Relaxed structures: Tl3Co on amorphous ZrO2

The learned potential PET-MAD made the oxide and the electrode by melting and quenching. DFT then relaxed the atoms toward forces of 0.1 eV/Å.

A periodic stack of oxide and electrode (Co13O84Tl37Zr42), relaxed in r2SCAN:
176
Lattice="10.5 0 0 0 10.5 0 0 0 27.5423" pbc="T T T"
Zr 6.96 7.997 0.157
Zr 8.241 1.351 0.44
Zr 4.369 10.041 0.458
Zr 3.989 2.933 0.674
O 0.555 4.841 0.718
O 7.43 9.995 0.901
O 7.63 3.32 1.008
O 6.215 6.189 1.171
Zr 10.136 6.457 1.183
O 2.122 2.183 1.257
O 10.009 2.299 1.398
O 5.218 8.47 1.401
O 2.552 9.771 1.381
O 8.407 7.791 1.735
O 4.946 1.143 1.81
O 2.675 7.028 1.832
O 0.141 10.164 1.936
O 4.324 4.368 2.059
Zr 4.556 6.739 2.354
O 9.027 5.236 2.541
O 8.045 1.191 2.628
Zr 8.71 9.555 2.568
Zr 1.099 1.461 2.797
Zr 8.556 3.249 2.884
Zr 1.918 8.483 3.02
O 0.145 7.314 3.109
Zr 6.052 0.854 3.6
O 6.471 2.951 3.843
O 3.854 8.244 3.76
O 6.983 9.572 3.772
O 2.778 2.49 3.944
O 10.355 2.672 3.904
Zr 4.304 3.968 4.055
O 5.497 5.856 4.101
O 1.724 10.415 4.054
Zr 9.303 6.213 4.306
O 2.926 5.357 4.39
O 9.534 9.644 4.487
O 4.475 0.314 4.84
O 8.522 4.212 4.806
O 7.949 7.294 5.306
O 1.716 8.083 5.365
O 7.111 0.991 5.59
O 0.148 5.544 5.584
Zr 3.888 8.929 5.673
Zr 3.067 1.601 5.754
O 4.678 2.91 5.805
Zr 7.809 9.57 5.752
Zr 7.111 3.109 5.948
Zr 10.451 3.333 5.879
Zr 6.034 6.577 5.878
Zr 0.629 9.9 5.877
O 0.899 1.46 6.067
Zr 2.157 5.908 6.069
O 5.917 8.692 6.264
O 4.016 6.911 6.393
O 1.858 3.92 6.557
O 6.483 4.869 6.709
O 2.697 10.21 6.681
O 8.855 2.853 6.937
O 9.438 9.705 6.976
Tl 9.795 7.458 8.923
Tl 2.497 2.832 9.032
Tl 4.783 4.974 9.12
Tl 10.218 0.677 9.297
Tl 2.169 6.628 9.501
Tl 4.418 0.29 9.559
Tl 7.599 5.385 9.975
Tl 7.425 9.189 9.951
Tl 10.01 3.579 10.487
Tl 1.957 9.307 10.895
Tl 4.87 7.806 11.065
Tl 2.553 4.295 11.776
Tl 7.429 1.282 11.92
Tl 10.46 6.309 12.008
Tl 5.658 4.41 12.223
Tl 9.7 9.499 12.19
Tl 3.814 1.248 12.561
Tl 7.502 7.348 12.798
Tl 10.43 1.928 13.256
Co 1.576 10.344 13.338
Tl 3.05 8.133 13.784
Co 6.071 2.311 13.932
Co 3.93 3.547 13.972
Tl 8.129 3.995 14.107
Co 9.553 6.141 14.547
Tl 5.867 9.94 14.543
Co 2.138 2.031 14.591
Tl 1.253 4.73 14.573
Tl 4.419 5.909 15.16
Tl 10.492 8.417 15.198
Co 2.981 10.394 15.155
Co 4.338 1.729 15.354
Co 0.738 0.371 15.54
Co 5.552 3.617 15.77
Tl 8.733 0.587 15.928
Tl 7.315 6.858 15.971
Co 3.122 3.628 16.148
Co 6.398 1.484 16.287
Co 2.591 1.424 16.788
Co 4.575 0.101 16.94
Tl 0.371 2.616 17.053
Tl 9.887 5.538 17.155
Tl 7.672 3.452 17.485
Tl 4.725 8.086 17.54
Tl 2.429 5.635 17.81
Tl 1.953 9.601 17.755
Tl 4.484 2.544 18.247
Tl 6.758 0.043 18.555
Tl 9.866 8.051 18.974
Tl 5.819 5.419 19.057
O 1.09 3.145 20.602
O 2.527 6.014 20.631
O 5.453 3.328 21.102
O 9.954 6.135 21.125
O 4.054 9.007 21.05
O 8.587 1.861 21.153
O 7.933 8.294 21.262
Zr 0.991 4.947 21.422
Zr 8.06 10.213 21.529
O 10.271 10.292 21.498
O 6.26 0.599 21.828
Zr 10.497 1.947 21.751
Zr 3.643 7.194 21.768
O 3.352 1.646 22.099
Zr 7.102 3.002 22.102
Zr 8.589 6.768 22.445
Zr 4.413 10.463 22.364
Zr 3.961 3.526 22.478
O 4.807 5.735 22.518
O 10.148 3.681 22.72
O 7.606 4.896 22.654
O 2.267 4.704 23.031
O 2.132 7.837 22.964
Zr 0.708 9.488 23.143
O 9.892 8.026 23.405
O 5.642 3.451 23.636
O 0.181 1.085 23.677
O 6.966 7.376 23.705
O 4.711 8.596 23.652
O 8.06 10.117 23.669
O 2.611 10.136 23.793
O 7.976 2.261 23.942
Zr 6.026 5.721 24.284
O 5.142 0.624 24.352
O 9.249 5.923 24.409
O 3.394 2.965 24.558
Zr 9.201 3.922 24.562
Zr 6.484 9.181 24.7
Zr 3.062 8.065 24.878
O 3.995 6.217 24.99
Zr 9.212 0.658 25.111
Zr 2.985 1.091 25.174
Zr 2.387 4.873 25.153
O 0.263 9.461 25.214
Zr 5.994 2.314 25.338
O 7.272 4.27 25.39
O 1.486 6.8 25.358
O 0.562 4.117 25.451
Zr 9.866 7.487 25.541
O 8.121 8.591 25.935
O 7.267 0.994 26.151
O 9.364 2.537 26.244
O 6.291 6.534 26.183
O 1.436 1.253 26.395
O 2.892 9.484 26.392
O 5.553 9.154 26.489
O 4.324 1.313 26.755
O 5.46 3.583 26.921
O 2.713 3.883 26.944
O 9.629 0.184 27.094
O 8.76 6.187 27.181
Zr 0.698 3.102 27.344
Zr 7.032 4.934 27.37
Zr 0.981 9.884 27.417
O 0.271 7.99 27.471

A periodic stack of oxide and electrode (Co13O84Tl37Zr42), relaxed in r2SCAN:
176
Lattice="10.5 0 0 0 10.5 0 0 0 27.4069" pbc="T T T"
Zr 6.423 5.527 0.142
Zr 8.06 8.633 0.069
O 4.556 9.452 0.052
O 3.79 2.43 0.217
O 8.892 3.482 0.171
Zr 1.49 4.803 0.246
Zr 3.583 7.721 0.243
Zr 7.709 1.745 0.311
O 0.378 0.236 0.552
Zr 1.905 1.58 0.823
O 5.82 0.967 0.887
O 4.646 5.957 0.852
O 8.283 10.435 1.006
O 6.559 3.575 1.188
O 6.511 8.22 1.346
O 2.227 6.438 1.389
O 7.941 5.891 1.489
O 1.668 3.39 1.728
O 10.463 5.353 1.652
Zr 4.891 2.735 1.907
O 9.275 8.297 1.861
O 3.331 0.475 1.968
Zr 8.864 4.152 2.209
Zr 5.265 9.874 2.186
O 3.966 8.224 2.339
O 8.671 1.954 2.42
Zr 9.827 10.421 2.362
Zr 0.495 7.103 2.573
O 0.955 1.223 2.926
O 0.949 9.106 2.938
O 3.751 4.083 3.004
Zr 3.932 6.179 3.011
Zr 7.524 7.397 2.966
O 5.996 6.034 3.207
O 5.426 1.451 3.324
O 6.827 9.39 3.478
Zr 2.392 10.366 3.71
O 10.149 3.541 3.827
Zr 1.697 3.234 3.857
O 9.448 6.66 3.916
O 7.574 3.927 3.994
O 1.949 6.595 3.957
O 9.223 0.034 4.375
O 2.906 1.758 4.524
Zr 8.621 2.168 4.564
O 4.221 9.853 4.572
O 7.222 7.407 5.021
Zr 6.282 5.199 5.14
O 4.302 6.067 5.052
Zr 4.897 1.774 5.315
O 6.972 1.109 5.511
Zr 7.183 9.533 5.465
O 2.034 4.188 5.559
O 1.695 9.923 5.689
O 5.352 3.589 5.826
Zr 2.308 6.128 5.889
Zr 9.088 6.781 5.941
O 9.929 1.814 6.084
Zr 10.375 10.417 6.231
O 8.97 8.876 6.412
O 7.824 5.379 6.49
O 0.419 6.467 6.558
Zr 3.852 9.399 6.558
O 5.801 9.097 6.782
O 4.116 0.883 6.943
O 3.103 7.605 7.063
Tl 1.94 2.311 8.1
Tl 10.435 4.762 8.864
Tl 5.489 1.543 9.177
Tl 4.243 6.507 9.177
Tl 7.598 9.423 9.262
Tl 6.938 4.573 9.383
Tl 0.438 10.124 9.398
Tl 3.734 9.436 10.077
Tl 8.811 1.982 10.393
Tl 0.005 7.326 10.641
Tl 2.244 4.484 11.03
Tl 2.315 1.226 11.395
Tl 7.184 7.335 11.795
Tl 5.294 3.302 11.863
Tl 8.882 4.766 11.978
Tl 6.116 10.485 12.045
Tl 9.174 9.837 12.217
Tl 3.788 7.184 12.358
Co 3.575 9.698 12.748
Tl 10.492 2.283 13.1
Co 3.64 4.825 13.247
Co 9.828 6.982 13.308
Tl 1.255 8.737 13.385
Co 4.284 1.171 13.49
Co 2.744 2.775 13.696
Tl 1.185 5.237 14.093
Co 2.163 0.536 14.265
Tl 5.74 5.843 14.442
Co 4.957 3.29 14.49
Co 8.016 6.96 14.574
Co 9.13 5.044 14.682
Tl 7.601 2.976 14.835
Co 5.878 1.099 15.002
Tl 7.317 9.384 15.081
Tl 4.215 9.21 15.24
Tl 9.984 0.327 15.48
Co 1.292 2.452 15.477
Co 3.619 1.857 15.641
Co 3.05 4.112 15.573
Tl 10.194 7.455 16.041
Tl 9.961 3.89 16.853
Tl 2.888 6.282 16.894
Tl 2.143 0.161 17.029
Tl 5.148 3.84 17.226
Tl 7.497 6.052 17.261
Tl 5.853 0.834 17.476
Tl 2.136 3.071 18.155
Tl 4.522 8.463 18.32
Tl 1.063 8.245 18.783
Tl 9.773 1.081 19.099
Zr 6.176 0.733 20.451
O 7.759 10.044 20.477
O 7.488 2.247 20.551
O 5.114 5.912 20.783
O 2.7 4.223 20.923
O 4.721 2.017 21.309
Zr 4.559 4.114 21.456
O 1.047 6.584 21.494
O 7.418 7.498 21.483
O 0.025 2.504 21.566
O 0.077 9.549 21.595
O 5.168 9.782 21.616
Zr 5.295 7.647 21.706
Zr 0.931 4.62 21.751
O 9.245 4.73 21.794
Zr 8.492 2.779 22.131
Zr 8.605 9.18 22.055
O 2.489 10.038 22.364
O 6.728 4.201 22.567
Zr 1.426 8.246 22.589
Zr 0.734 0.856 22.741
O 3.465 7.442 22.7
Zr 7.931 5.948 22.755
O 8.987 0.739 22.873
Zr 4.143 0.672 22.964
O 2.476 1.93 23.052
O 9.481 7.482 23.182
O 6.271 1.421 23.289
O 4.256 4.416 23.473
O 5.983 6.925 23.529
O 1.617 4.643 23.609
O 7.379 9.287 23.709
O 8.135 2.85 24.245
O 0.634 9.838 24.202
Zr 3.3 6.104 24.332
O 0.369 2.339 24.35
Zr 5.96 3.307 24.395
O 1.492 7.169 24.391
O 8.807 5.32 24.531
Zr 7.694 0.672 24.587
O 4.708 10.031 24.674
O 4.191 2.156 24.824
Zr 2.292 3.051 24.829
Zr 10.097 6.807 25.043
Zr 5.951 8.373 25.029
Zr 9.623 3.388 25.621
O 4.268 7.272 25.697
O 6.18 4.572 25.854
O 6.437 1.84 25.968
O 2.794 4.883 25.958
O 9.007 1.33 26.117
O 9.694 8.39 26.236
Zr 0.885 9.813 26.185
O 7.025 9.815 26.152
O 2.466 0.619 26.34
O 0.066 5.275 26.299
O 7.071 7.169 26.343
Zr 4.632 0.782 26.474
O 1.133 2.94 26.666
O 1.838 8.305 26.935

A periodic stack of oxide and electrode (Co13O84Tl37Zr42), relaxed in r2SCAN:
176
Lattice="10.5 0 0 0 10.5 0 0 0 27.2784" pbc="T T T"
O 4.529 2.363 0.002
Zr 8.944 8.717 0.25
Zr 6.997 5.466 0.329
Zr 3.753 7.199 0.356
O 2.593 0.277 0.547
O 4.887 8.91 0.512
Zr 9.882 3.83 0.591
O 8.534 2.089 0.721
O 1.151 2.513 0.845
O 7.481 7.476 1.039
O 1.989 8.023 0.992
Zr 6.423 2.13 1.098
O 0.843 5.037 1.082
O 0.009 10.224 1.095
O 5.233 6.159 1.268
O 9.957 7.638 1.621
O 5.3 0.651 1.79
O 3.264 3.825 1.847
O 6.32 4.059 1.788
O 8.55 5.099 1.847
O 7.973 9.901 1.786
Zr 1.943 9.699 2.148
Zr 6.044 9.284 2.211
Zr 1.122 6.506 2.363
Zr 9.337 0.94 2.486
O 3.245 6.657 2.627
O 9.874 3.008 2.718
Zr 4.58 4.972 2.834
Zr 1.655 2.883 2.974
Zr 8.425 7.047 2.978
O 7.428 1.86 3.051
O 0.924 0.747 3.245
O 3.76 9.405 3.188
Zr 7.861 3.845 3.438
O 6.407 7.758 3.506
O 3.268 1.954 3.732
O 1.797 4.737 3.801
O 10.221 6.291 3.789
O 1.374 8.344 3.767
O 5.726 3.775 4.084
O 6.223 10.29 4.158
O 7.75 5.626 4.423
O 9.212 0.66 4.505
O 8.746 8.297 4.545
Zr 4.177 0.472 4.645
Zr 3.415 7.564 4.596
O 4.364 5.748 4.794
Zr 7.318 1.235 5.218
O 0.859 2.713 5.207
Zr 0.676 0.663 5.37
O 8.102 3.2 5.41
Zr 0.074 7.664 5.385
Zr 6.766 8.541 5.49
O 2.544 0.06 5.65
O 4.718 8.633 5.665
O 5.325 1.784 5.822
Zr 1.333 4.654 5.759
O 1.942 6.768 5.767
Zr 4.862 3.876 5.925
O 0.11 9.427 6.307
Zr 8.007 5.253 6.41
O 10.079 5.708 6.411
O 7.395 10.204 6.503
O 2.98 4.062 6.647
O 7.445 7.121 6.748
O 6.245 4.526 7.094
Tl 8.892 9.261 8.334
Tl 1.813 0.93 8.841
Tl 9.562 2.466 8.951
Tl 3.317 5.508 9.364
Tl 5.608 10.362 9.594
Tl 8.95 5.441 9.862
Tl 1.48 8.312 9.938
Tl 6.26 7.093 10.032
Tl 3.832 2.611 10.596
Tl 6.962 2.947 10.651
Co 5.099 4.987 11.334
Tl 9.219 0.452 11.414
Tl 0.854 5.707 11.814
Tl 8.895 7.978 11.759
Tl 0.938 2.679 11.903
Tl 3.723 7.251 12.014
Tl 2.732 10.396 11.951
Tl 6.061 0.458 12.687
Co 3.129 4.443 12.726
Tl 7.547 5.179 12.709
Co 5.122 3.278 12.882
Co 3.136 2.156 13.596
Co 5.079 5.533 13.618
Tl 0.864 8.441 13.712
Tl 8.573 2.297 13.795
Tl 6.3 7.937 13.882
Co 5.203 1.825 14.767
Co 6.572 3.693 14.755
Tl 0.982 0.744 14.887
Co 4.142 3.869 14.872
Tl 3.912 9.93 14.949
Tl 9.535 6.016 14.985
Tl 8.472 9.866 15.01
Tl 1.314 3.787 15.153
Tl 2.916 6.457 15.16
Co 7.112 1.546 16.014
Co 3.24 1.978 15.994
Tl 6.007 5.729 16.319
Co 5.364 3.023 16.693
Co 5.04 0.75 16.995
Tl 8.356 3.658 17.055
Tl 4.381 8.077 17.503
Tl 3.243 4.096 17.748
Tl 7.278 10.107 17.92
Tl 0.643 5.842 17.971
Tl 2.484 0.755 18.144
Tl 0.077 9.268 18.088
Tl 8.008 6.875 18.605
Co 4.837 10.207 18.969
Tl 5.81 2.264 19.169
O 0.59 4.424 20.541
O 4.301 9.19 20.569
O 2.008 7.246 20.678
O 10.463 9.587 20.694
O 3.06 2.418 20.784
O 7.873 5.174 20.79
O 4.149 5.459 20.98
Zr 2.513 4.24 21.08
O 5.923 7.345 21.105
Zr 3.508 0.506 21.199
O 7.782 0.109 21.423
O 8.721 2.514 21.59
Zr 3.763 7.419 21.622
Zr 6.219 9.317 21.6
Zr 9.482 4.459 21.661
Zr 6.199 5.47 21.797
Zr 9.778 0.52 21.947
Zr 0.639 8.046 21.898
O 5.284 0.661 22.178
O 2.332 9.786 22.343
Zr 6.972 1.859 22.473
O 5.893 3.63 22.536
O 9.994 6.468 22.597
O 0.642 1.811 22.766
O 2.201 4.32 23.055
O 4.738 8.618 23.134
O 7.313 8.541 23.202
O 10.204 9.394 23.196
O 2.241 7.367 23.313
O 4.698 6.011 23.474
O 9.545 4.05 23.693
O 7.209 5.81 23.732
O 8.449 0.813 23.826
Zr 0.866 3.137 24.195
Zr 2.871 9.26 24.283
O 6.668 2.363 24.424
Zr 5.97 7.555 24.528
Zr 8.677 9.318 24.502
Zr 5.885 4.244 24.696
Zr 2.933 5.798 24.66
Zr 9.603 5.904 24.727
O 3.972 4.03 25.141
O 0.942 5.201 25.102
O 4.2 10.47 25.076
O 1.398 9.957 25.419
O 3.746 7.66 25.5
O 9.639 7.792 25.593
O 2.02 2.258 25.66
Zr 8.062 1.777 25.782
O 7.183 8.582 25.79
O 10.033 2.564 25.948
O 5.92 6.002 25.963
O 9.201 10.468 26.209
O 6.906 3.583 26.546
O 8.918 5.217 26.524
Zr 0.771 0.807 26.684
O 6.565 0.805 26.748
O 2.97 5.545 26.785
Zr 4.507 0.307 26.957
Zr 2.928 3.492 27.089
